Relaxed structures from a DFT study of CH3CH2CH2 adsorbed on Si-terminated C49-TiSi2(021) (axes a < c < b)

They can include metastable forms and reference structures, such as a clean host or a free molecule. Learned potentials proposed many of the starting structures, and made any amorphous part.

A slab (C3H7Si60Ti30), relaxed in rev-vdW-DF2 with the first 50 atoms held:
100
Lattice="11.7086 0 0 -1.6479 11.592 0 0 0 27.5" pbc="T T F"
Si 1.822 2.099 6
Si 10.859 4.418 6
Si 8.188 6.736 6
Si 5.517 9.055 6
Si 2.845 11.373 6
Si 8.806 2.053 6.371
Si 6.135 4.371 6.371
Si 3.464 6.689 6.371
Si 0.793 9.008 6.371
Si 9.83 11.326 6.371
Ti 7.108 0.096 7.026
Ti 4.437 2.414 7.026
Ti 1.766 4.732 7.026
Ti -0.906 7.051 7.026
Ti 8.132 9.369 7.026
Ti 11.299 2.226 7.299
Ti 8.627 4.544 7.299
Ti 5.956 6.863 7.299
Ti 3.285 9.181 7.299
Ti 0.614 11.499 7.299
Si 9.6 0.269 7.954
Si 6.929 2.587 7.954
Si 4.258 4.906 7.954
Si 1.586 7.224 7.954
Si -1.085 9.543 7.954
Si 4.876 0.222 8.325
Si 2.205 2.541 8.325
Si -0.466 4.859 8.325
Si 8.571 7.177 8.325
Si 5.9 9.496 8.325
Si 0.732 0.844 9.162
Si 9.77 3.162 9.162
Si 7.098 5.481 9.162
Si 4.427 7.799 9.162
Si 1.756 10.117 9.162
Si 7.717 0.797 9.533
Si 5.045 3.115 9.533
Si 2.374 5.434 9.533
Si -0.297 7.752 9.533
Si 8.74 10.07 9.533
Ti 3.347 1.158 10.188
Ti 0.676 3.477 10.188
Ti 9.713 5.795 10.188
Ti 7.042 8.114 10.188
Ti 4.371 10.432 10.188
Ti 10.209 0.97 10.46
Ti 7.538 3.289 10.46
Ti 4.866 5.607 10.46
Ti 2.195 7.926 10.46
Ti -0.476 10.244 10.46
Si 5.851 1.336 11.129
Si 3.178 3.662 11.134
Si 0.498 5.981 11.13
Si 9.537 8.29 11.134
Si 6.867 10.608 11.132
Si 1.115 1.285 11.484
Si 10.177 3.638 11.509
Si 7.509 5.957 11.513
Si 4.842 8.273 11.512
Si 2.167 10.587 11.508
Si 8.705 1.942 12.321
Si 6.038 4.26 12.324
Si 3.368 6.579 12.323
Si 0.696 8.892 12.321
Si 9.725 11.204 12.329
Si 3.947 1.818 12.818
Si 1.244 4.158 12.816
Si 10.283 6.458 12.811
Si 7.617 8.776 12.804
Si 4.954 11.087 12.802
Ti 11.234 2.168 13.323
Ti 8.573 4.486 13.333
Ti 5.905 6.804 13.34
Ti 3.235 9.122 13.327
Ti 0.568 11.43 13.328
Ti 6.461 2.039 13.609
Ti 3.791 4.371 13.611
Ti 1.112 6.684 13.611
Ti 10.151 9 13.612
Ti 7.48 11.317 13.611
Si 2.044 2.349 14.255
Si 4.808 0.095 14.354
Si -0.573 4.768 14.368
Si 8.48 7.085 14.367
Si 5.821 9.394 14.366
Si 8.892 2.142 14.636
Si 6.231 4.456 14.637
Si 3.537 6.807 14.634
Si 0.87 9.104 14.636
Si 9.91 11.425 14.644
H 3.426 4.086 15.645
C 2.687 3.246 15.835
H 1.809 3.795 16.222
H 4.196 1.846 16.524
H 2.006 0.645 16.802
C 3.322 2.38 16.933
C 2.343 1.385 17.547
H 3.712 3.052 17.718
H 1.448 1.893 17.941
H 2.812 0.833 18.374

A slab (C3H7Si60Ti30), relaxed in rev-vdW-DF2 with the first 50 atoms held:
100
Lattice="11.7086 0 0 -1.6479 11.592 0 0 0 27.5" pbc="T T F"
Si 1.822 2.099 6
Si 10.859 4.418 6
Si 8.188 6.736 6
Si 5.517 9.055 6
Si 2.845 11.373 6
Si 8.806 2.053 6.371
Si 6.135 4.371 6.371
Si 3.464 6.689 6.371
Si 0.793 9.008 6.371
Si 9.83 11.326 6.371
Ti 7.108 0.096 7.026
Ti 4.437 2.414 7.026
Ti 1.766 4.732 7.026
Ti -0.906 7.051 7.026
Ti 8.132 9.369 7.026
Ti 11.299 2.226 7.299
Ti 8.627 4.544 7.299
Ti 5.956 6.863 7.299
Ti 3.285 9.181 7.299
Ti 0.614 11.499 7.299
Si 9.6 0.269 7.954
Si 6.929 2.587 7.954
Si 4.258 4.906 7.954
Si 1.586 7.224 7.954
Si -1.085 9.543 7.954
Si 4.876 0.222 8.325
Si 2.205 2.541 8.325
Si -0.466 4.859 8.325
Si 8.571 7.177 8.325
Si 5.9 9.496 8.325
Si 0.732 0.844 9.162
Si 9.77 3.162 9.162
Si 7.098 5.481 9.162
Si 4.427 7.799 9.162
Si 1.756 10.117 9.162
Si 7.717 0.797 9.533
Si 5.045 3.115 9.533
Si 2.374 5.434 9.533
Si -0.297 7.752 9.533
Si 8.74 10.07 9.533
Ti 3.347 1.158 10.188
Ti 0.676 3.477 10.188
Ti 9.713 5.795 10.188
Ti 7.042 8.114 10.188
Ti 4.371 10.432 10.188
Ti 10.209 0.97 10.46
Ti 7.538 3.289 10.46
Ti 4.866 5.607 10.46
Ti 2.195 7.926 10.46
Ti -0.476 10.244 10.46
Si 5.842 1.337 11.132
Si 3.171 3.654 11.134
Si 0.509 5.971 11.129
Si 9.544 8.299 11.133
Si 6.865 10.617 11.129
Si 1.146 1.317 11.513
Si 10.184 3.631 11.509
Si 7.48 5.921 11.483
Si 4.834 8.273 11.508
Si 2.166 10.595 11.512
Si 8.711 1.936 12.321
Si 6.029 4.25 12.333
Si 3.362 6.577 12.321
Si 0.696 8.897 12.324
Si 9.733 11.213 12.325
Si 3.922 1.821 12.804
Si 1.252 4.133 12.81
Si 10.311 6.452 12.809
Si 7.609 8.799 12.818
Si 4.936 11.103 12.801
Ti 11.248 2.163 13.333
Ti 8.58 4.469 13.321
Ti 5.892 6.808 13.326
Ti 3.232 9.124 13.328
Ti 0.562 11.44 13.341
Ti 6.455 2.045 13.612
Ti 3.787 4.361 13.612
Ti 1.118 6.678 13.611
Ti 10.159 9.005 13.612
Ti 7.475 11.319 13.611
Si 8.406 6.979 14.238
Si 4.786 0.13 14.367
Si 2.126 2.437 14.367
Si -0.542 4.739 14.366
Si 5.781 9.412 14.353
Si 8.882 2.148 14.636
Si 3.549 6.778 14.636
Si 0.896 9.094 14.636
Si 9.9 11.434 14.638
Si 6.222 4.471 14.65
H 9.834 8.645 15.667
C 9.185 7.727 15.826
H 9.909 6.974 16.187
H 7.469 8.846 16.541
C 8.197 8.116 16.934
H 7.614 7.223 17.217
H 9.46 9.614 17.882
C 8.908 8.7 18.153
H 9.631 7.984 18.573
H 8.19 8.962 18.943

A slab (C3H7Si60Ti30), relaxed in rev-vdW-DF2 with the first 50 atoms held:
100
Lattice="11.7086 0 0 -1.6479 11.592 0 0 0 27.5" pbc="T T F"
Si 1.822 2.099 6
Si 10.859 4.418 6
Si 8.188 6.736 6
Si 5.517 9.055 6
Si 2.845 11.373 6
Si 8.806 2.053 6.371
Si 6.135 4.371 6.371
Si 3.464 6.689 6.371
Si 0.793 9.008 6.371
Si 9.83 11.326 6.371
Ti 7.108 0.096 7.026
Ti 4.437 2.414 7.026
Ti 1.766 4.732 7.026
Ti -0.906 7.051 7.026
Ti 8.132 9.369 7.026
Ti 11.299 2.226 7.299
Ti 8.627 4.544 7.299
Ti 5.956 6.863 7.299
Ti 3.285 9.181 7.299
Ti 0.614 11.499 7.299
Si 9.6 0.269 7.954
Si 6.929 2.587 7.954
Si 4.258 4.906 7.954
Si 1.586 7.224 7.954
Si -1.085 9.543 7.954
Si 4.876 0.222 8.325
Si 2.205 2.541 8.325
Si -0.466 4.859 8.325
Si 8.571 7.177 8.325
Si 5.9 9.496 8.325
Si 0.732 0.844 9.162
Si 9.77 3.162 9.162
Si 7.098 5.481 9.162
Si 4.427 7.799 9.162
Si 1.756 10.117 9.162
Si 7.717 0.797 9.533
Si 5.045 3.115 9.533
Si 2.374 5.434 9.533
Si -0.297 7.752 9.533
Si 8.74 10.07 9.533
Ti 3.347 1.158 10.188
Ti 0.676 3.477 10.188
Ti 9.713 5.795 10.188
Ti 7.042 8.114 10.188
Ti 4.371 10.432 10.188
Ti 10.209 0.97 10.46
Ti 7.538 3.289 10.46
Ti 4.866 5.607 10.46
Ti 2.195 7.926 10.46
Ti -0.476 10.244 10.46
Si 5.85 1.343 11.134
Si 3.17 3.662 11.129
Si 0.499 5.973 11.132
Si 9.537 8.291 11.134
Si 6.874 10.609 11.13
Si 1.139 1.317 11.508
Si 10.18 3.64 11.512
Si 7.512 5.955 11.513
Si 4.841 8.269 11.509
Si 2.138 10.559 11.484
Si 8.71 1.942 12.323
Si 6.039 4.259 12.324
Si 3.369 6.574 12.321
Si 0.686 8.886 12.329
Si 9.728 11.214 12.321
Si 3.916 1.845 12.818
Si 1.242 4.146 12.802
Si 10.288 6.458 12.803
Si 7.618 8.771 12.811
Si 4.965 11.09 12.816
Ti 11.247 2.168 13.327
Ti 8.577 4.486 13.34
Ti 5.906 6.801 13.333
Ti 3.236 9.108 13.323
Ti 0.551 11.445 13.328
Ti 6.465 2.05 13.611
Ti 3.78 4.365 13.609
Ti 1.114 6.68 13.611
Ti 10.153 8.998 13.612
Ti 7.484 11.316 13.611
Si 4.708 0.035 14.254
Si 2.089 2.454 14.355
Si -0.557 4.766 14.366
Si 8.492 7.074 14.367
Si 5.825 9.377 14.368
Si 8.912 2.141 14.635
Si 6.206 4.479 14.637
Si 3.54 6.786 14.636
Si 0.879 9.1 14.644
Si 9.915 11.416 14.636
H 6.222 1.657 15.645
C 5.506 0.798 15.835
H 6.182 0.011 16.217
H 3.896 2.076 16.536
H 1.39 11.322 16.806
C 4.557 1.29 16.939
C 3.723 0.168 17.549
H 5.165 1.772 17.724
H 2.714 10.95 17.934
H 3.112 0.544 18.382

A slab (C3H7Si60Ti30), relaxed in rev-vdW-DF2 with the first 50 atoms held:
100
Lattice="11.7086 0 0 -1.6479 11.592 0 0 0 27.5" pbc="T T F"
Si 1.822 2.099 6
Si 10.859 4.418 6
Si 8.188 6.736 6
Si 5.517 9.055 6
Si 2.845 11.373 6
Si 8.806 2.053 6.371
Si 6.135 4.371 6.371
Si 3.464 6.689 6.371
Si 0.793 9.008 6.371
Si 9.83 11.326 6.371
Ti 7.108 0.096 7.026
Ti 4.437 2.414 7.026
Ti 1.766 4.732 7.026
Ti -0.906 7.051 7.026
Ti 8.132 9.369 7.026
Ti 11.299 2.226 7.299
Ti 8.627 4.544 7.299
Ti 5.956 6.863 7.299
Ti 3.285 9.181 7.299
Ti 0.614 11.499 7.299
Si 9.6 0.269 7.954
Si 6.929 2.587 7.954
Si 4.258 4.906 7.954
Si 1.586 7.224 7.954
Si -1.085 9.543 7.954
Si 4.876 0.222 8.325
Si 2.205 2.541 8.325
Si -0.466 4.859 8.325
Si 8.571 7.177 8.325
Si 5.9 9.496 8.325
Si 0.732 0.844 9.162
Si 9.77 3.162 9.162
Si 7.098 5.481 9.162
Si 4.427 7.799 9.162
Si 1.756 10.117 9.162
Si 7.717 0.797 9.533
Si 5.045 3.115 9.533
Si 2.374 5.434 9.533
Si -0.297 7.752 9.533
Si 8.74 10.07 9.533
Ti 3.347 1.158 10.188
Ti 0.676 3.477 10.188
Ti 9.713 5.795 10.188
Ti 7.042 8.114 10.188
Ti 4.371 10.432 10.188
Ti 10.209 0.97 10.46
Ti 7.538 3.289 10.46
Ti 4.866 5.607 10.46
Ti 2.195 7.926 10.46
Ti -0.476 10.244 10.46
Si 5.85 1.343 11.134
Si 3.17 3.662 11.129
Si 0.499 5.973 11.132
Si 9.537 8.291 11.134
Si 6.874 10.609 11.13
Si 1.14 1.317 11.508
Si 10.18 3.64 11.512
Si 7.512 5.954 11.513
Si 4.841 8.269 11.509
Si 2.138 10.559 11.484
Si 8.71 1.942 12.323
Si 6.039 4.259 12.324
Si 3.369 6.573 12.321
Si 0.686 8.886 12.329
Si 9.728 11.214 12.322
Si 3.916 1.845 12.818
Si 1.242 4.146 12.802
Si 10.288 6.458 12.803
Si 7.618 8.771 12.811
Si 4.965 11.09 12.816
Ti 11.247 2.168 13.327
Ti 8.577 4.486 13.34
Ti 5.906 6.801 13.333
Ti 3.236 9.108 13.323
Ti 0.551 11.445 13.328
Ti 6.465 2.05 13.611
Ti 3.78 4.365 13.61
Ti 1.114 6.68 13.611
Ti 10.153 8.998 13.612
Ti 7.484 11.316 13.611
Si 4.708 0.034 14.255
Si 2.089 2.454 14.355
Si -0.557 4.766 14.366
Si 8.492 7.075 14.367
Si 5.825 9.377 14.368
Si 8.912 2.141 14.635
Si 6.206 4.478 14.637
Si 3.54 6.786 14.636
Si 0.879 9.1 14.644
Si 9.915 11.416 14.636
H 6.225 1.653 15.645
C 5.506 0.796 15.836
H 6.18 0.007 16.218
H 3.898 2.077 16.535
H 1.393 11.322 16.813
C 4.559 1.292 16.939
C 3.725 0.173 17.555
H 5.168 1.777 17.722
H 2.716 10.957 17.945
H 3.112 0.553 18.386

A slab (C3H7Si60Ti30), relaxed in rev-vdW-DF2 with the first 50 atoms held:
100
Lattice="11.7086 0 0 -1.6479 11.592 0 0 0 27.5" pbc="T T F"
Si 1.822 2.099 6
Si 10.859 4.418 6
Si 8.188 6.736 6
Si 5.517 9.055 6
Si 2.845 11.373 6
Si 8.806 2.053 6.371
Si 6.135 4.371 6.371
Si 3.464 6.689 6.371
Si 0.793 9.008 6.371
Si 9.83 11.326 6.371
Ti 7.108 0.096 7.026
Ti 4.437 2.414 7.026
Ti 1.766 4.732 7.026
Ti -0.906 7.051 7.026
Ti 8.132 9.369 7.026
Ti 11.299 2.226 7.299
Ti 8.627 4.544 7.299
Ti 5.956 6.863 7.299
Ti 3.285 9.181 7.299
Ti 0.614 11.499 7.299
Si 9.6 0.269 7.954
Si 6.929 2.587 7.954
Si 4.258 4.906 7.954
Si 1.586 7.224 7.954
Si -1.085 9.543 7.954
Si 4.876 0.222 8.325
Si 2.205 2.541 8.325
Si -0.466 4.859 8.325
Si 8.571 7.177 8.325
Si 5.9 9.496 8.325
Si 0.732 0.844 9.162
Si 9.77 3.162 9.162
Si 7.098 5.481 9.162
Si 4.427 7.799 9.162
Si 1.756 10.117 9.162
Si 7.717 0.797 9.533
Si 5.045 3.115 9.533
Si 2.374 5.434 9.533
Si -0.297 7.752 9.533
Si 8.74 10.07 9.533
Ti 3.347 1.158 10.188
Ti 0.676 3.477 10.188
Ti 9.713 5.795 10.188
Ti 7.042 8.114 10.188
Ti 4.371 10.432 10.188
Ti 10.209 0.97 10.46
Ti 7.538 3.289 10.46
Ti 4.866 5.607 10.46
Ti 2.195 7.926 10.46
Ti -0.476 10.244 10.46
Si 5.849 1.344 11.133
Si 3.17 3.662 11.129
Si 0.499 5.974 11.132
Si 9.537 8.291 11.134
Si 6.875 10.608 11.129
Si 1.139 1.318 11.508
Si 10.18 3.64 11.512
Si 7.513 5.955 11.513
Si 4.841 8.269 11.509
Si 2.138 10.558 11.484
Si 8.711 1.942 12.323
Si 6.038 4.259 12.325
Si 3.368 6.574 12.321
Si 0.687 8.887 12.333
Si 9.729 11.214 12.321
Si 3.915 1.845 12.818
Si 1.242 4.149 12.8
Si 10.288 6.459 12.803
Si 7.619 8.771 12.811
Si 4.969 11.089 12.809
Ti 11.247 2.169 13.328
Ti 8.576 4.485 13.341
Ti 5.906 6.801 13.333
Ti 3.238 9.107 13.322
Ti 0.55 11.445 13.327
Ti 6.465 2.051 13.61
Ti 3.78 4.365 13.61
Ti 1.113 6.682 13.611
Ti 10.153 8.998 13.612
Ti 7.485 11.315 13.61
Si 4.712 0.027 14.241
Si 2.086 2.458 14.352
Si -0.556 4.768 14.367
Si 8.493 7.075 14.367
Si 5.825 9.377 14.366
Si 8.91 2.14 14.635
Si 6.206 4.479 14.638
Si 3.54 6.785 14.636
Si 9.915 11.416 14.636
Si 0.88 9.108 14.65
H 6.157 1.689 15.659
C 5.495 0.782 15.825
H 6.209 0.025 16.195
H 3.784 1.922 16.519
C 4.511 1.199 16.926
H 3.926 0.314 17.231
H 5.778 2.717 17.836
C 5.226 1.808 18.129
H 5.95 1.102 18.564
H 4.511 2.09 18.916
